Relaxed point defects in GeSiO4 (P3121)

Each is one defect in a periodic cell, named by the atoms that it adds and removes. Nearby atoms may have rearranged, and its site needn't be the most stable one. Unless it was free, the lattice is the bulk crystal's, which may come from another functional.

One interstitial Be atom (BeGe12O48Si12, charge +2), loosely relaxed in r2SCAN:
73
Lattice="9.9033 0 0 4.9517 8.5765 0 0 0 11.058" pbc="T T T"
O 7.896 2.549 0.606
O 5.417 6.802 0.616
O 10.385 6.768 0.598
O 2.706 2.849 0.806
O 10.255 1.66 1.296
O 5.234 1.839 1.27
O 12.734 5.734 1.274
O 7.849 6.033 1.324
Si 8.746 1.927 1.836
Si 3.771 2.04 1.843
Be 2.553 4.153 1.844
Si 6.336 6.254 1.843
Si 11.237 6.265 1.841
O 8.179 0.508 2.358
O 3.215 0.674 2.419
O 10.949 4.704 2.412
O 5.808 4.815 2.383
O 3.602 3.368 2.879
O 8.731 2.996 3.063
O 6.221 7.298 3.076
O 11.224 7.256 3.082
Ge 2.227 0.017 3.732
Ge 7.21 0.02 3.733
Ge 9.745 4.23 3.737
Ge 4.815 4.414 3.761
O 6.156 1.32 4.237
O 8.813 5.634 4.167
O 1.209 1.312 4.303
O 3.75 5.689 4.274
O 8.24 8.054 5.008
O 5.688 3.73 5.084
O 10.718 3.756 5.097
O 13.129 8.108 5.105
Si 6.299 2.289 5.544
Si 8.823 6.617 5.484
Si 1.349 2.297 5.595
Si 13.734 6.678 5.582
O 2.902 2.484 6.014
O 7.843 2.477 5.996
O 10.339 6.846 6
O 5.374 6.875 6.026
O 7.942 5.962 6.682
O 5.49 1.675 6.801
O 10.409 1.707 6.842
O 12.9 6.023 6.805
Ge 6.344 6.228 7.345
Ge 3.854 1.896 7.371
Ge 8.758 1.906 7.391
Ge 11.255 6.232 7.369
O 3.233 0.367 7.942
O 5.691 4.701 7.899
O 10.613 4.703 7.932
O 8.192 0.39 8.057
O 3.818 3.017 8.726
O 8.685 3.072 8.708
O 6.309 7.31 8.737
O 11.18 7.334 8.736
Si 4.759 4.267 9.146
Si 9.629 4.307 9.155
Si 7.245 8.549 9.195
Si 12.136 8.532 9.255
O 3.763 5.458 9.645
O 8.692 5.545 9.633
O 1.353 1.223 9.655
O 6.232 1.177 9.736
O 5.679 3.894 10.44
O 10.526 3.879 10.462
O 8.154 8.188 10.503
O 12.992 8.048 10.573
Ge 11.099 2.321 10.978
Ge 6.293 2.366 11.012
Ge 3.839 6.54 11.003
Ge 8.755 6.626 11.006

One interstitial Be atom (BeGe12O48Si12), loosely relaxed in r2SCAN:
73
Lattice="9.9033 0 0 4.9517 8.5765 0 0 0 11.058" pbc="T T T"
O 10.461 6.889 0.557
O 5.438 6.989 0.609
O 2.775 2.554 0.699
O 7.33 2.575 0.916
O 9.953 1.814 1.14
Be 6.058 3.556 1.181
O 12.785 5.95 1.278
O 7.851 6.159 1.276
Si 11.265 6.191 1.797
Si 6.343 6.397 1.81
Si 8.517 1.987 1.863
Si 3.462 2.266 2.132
O 5.045 2.696 2.135
O 10.552 4.793 2.213
O 5.847 4.876 2.187
O 8.166 0.48 2.364
O 3.255 0.707 2.523
O 8.612 2.997 3.138
O 11.228 7.134 3.115
O 6.245 7.334 3.11
O 3.052 3.34 3.298
Ge 4.676 4.142 3.498
Ge 9.644 4.315 3.645
Ge 12.214 8.442 3.737
Ge 2.245 0.046 3.804
O 4.054 5.69 4.086
O 8.646 5.632 4.237
O 6.207 1.117 4.33
O 1.188 1.333 4.325
O 5.69 3.633 4.852
O 10.644 3.848 5.009
O 8.155 8.045 5.143
O 13.259 7.969 5.063
Si 6.281 2.258 5.476
Si 11.252 2.433 5.519
Si 3.96 6.509 5.467
Si 8.764 6.593 5.545
O 7.794 2.531 6.002
O 2.884 2.616 6.001
O 10.313 6.833 5.966
O 5.409 6.706 6.16
O 12.9 5.772 6.558
O 5.419 1.732 6.741
O 10.444 1.872 6.803
O 7.984 5.936 6.812
Ge 11.327 6.141 7.219
Ge 8.79 1.974 7.339
Ge 3.81 1.987 7.352
Ge 6.38 6.124 7.5
O 8.402 0.338 7.84
O 3.151 0.465 7.912
O 10.615 4.684 7.862
O 5.89 4.599 8.216
O 11.421 7.25 8.573
O 3.804 3.06 8.741
O 8.725 3.084 8.703
O 6.332 7.315 8.791
Si 12.312 8.527 9.018
Si 9.679 4.317 9.13
Si 2.27 0.028 9.198
O 6.462 1.246 9.332
Si 4.811 4.171 9.371
O 8.759 5.562 9.639
O 1.28 1.205 9.702
O 3.924 5.485 9.732
O 10.627 3.919 10.39
O 13.094 8.146 10.408
O 8.245 8.233 10.416
O 5.48 3.54 10.713
Ge 5.796 1.477 10.995
Ge 11.104 2.362 11.013
Ge 8.842 6.689 10.984
Ge 13.74 6.651 11.034

One interstitial Be atom (BeGe12O48Si12, charge +1, atomic moments summing to 0.8 μB), loosely relaxed in r2SCAN:
73
Lattice="9.9033 0 0 4.9517 8.5765 0 0 0 11.058" pbc="T T T"
Ge 13.694 6.652 0.01
O 10.383 6.904 0.61
O 2.799 2.565 0.673
O 5.392 6.947 0.66
O 7.454 2.633 0.827
O 10.019 1.781 1.192
Be 6.075 3.557 1.176
O 7.775 5.989 1.222
O 12.741 6.006 1.33
O 5.199 2.267 1.656
Si 11.217 6.233 1.841
Si 6.314 6.325 1.82
Si 8.576 1.991 1.868
Si 3.612 2.134 1.996
O 5.751 4.78 2.23
O 8.1 0.515 2.341
O 10.587 4.803 2.272
O 3.252 0.628 2.454
O 8.595 3.017 3.123
O 6.286 7.238 3.137
O 11.161 7.203 3.143
O 3.427 3.234 3.189
Ge 4.694 4.329 3.697
Ge 9.644 4.31 3.671
Ge 12.138 8.526 3.736
Ge 2.26 0.013 3.771
O 3.923 5.799 4.167
O 1.223 1.325 4.275
O 6.167 1.257 4.287
O 8.634 5.615 4.253
O 5.76 3.758 4.951
O 10.681 3.812 4.995
O 8.178 8.057 5.121
O 13.178 8.091 5.087
Si 6.292 2.315 5.51
Si 11.255 2.385 5.512
Si 8.752 6.598 5.547
Si 3.891 6.661 5.55
O 7.816 2.528 6.016
O 2.885 2.599 5.998
O 10.299 6.816 5.982
O 5.378 6.822 6.156
O 12.892 5.881 6.651
O 5.422 1.763 6.751
O 10.442 1.8 6.778
O 7.945 5.96 6.802
Ge 8.799 1.93 7.343
Ge 11.274 6.129 7.262
Ge 3.804 1.975 7.36
Ge 6.346 6.181 7.48
O 8.37 0.294 7.831
O 3.174 0.452 7.945
O 10.605 4.639 7.869
O 5.817 4.646 8.145
O 11.354 7.232 8.627
O 8.728 3.03 8.717
O 3.798 3.051 8.751
O 6.317 7.323 8.811
Si 12.291 8.484 9.015
Si 9.662 4.284 9.141
Si 2.269 0.025 9.222
O 6.451 1.252 9.278
Si 4.793 4.193 9.327
O 8.748 5.546 9.617
O 1.279 1.212 9.704
O 3.897 5.459 9.793
O 10.589 3.91 10.423
O 13.067 8.152 10.417
O 8.211 8.21 10.465
O 5.586 3.552 10.63
Ge 6.041 1.68 10.966
Ge 11.119 2.361 11.022
Ge 8.794 6.642 10.987
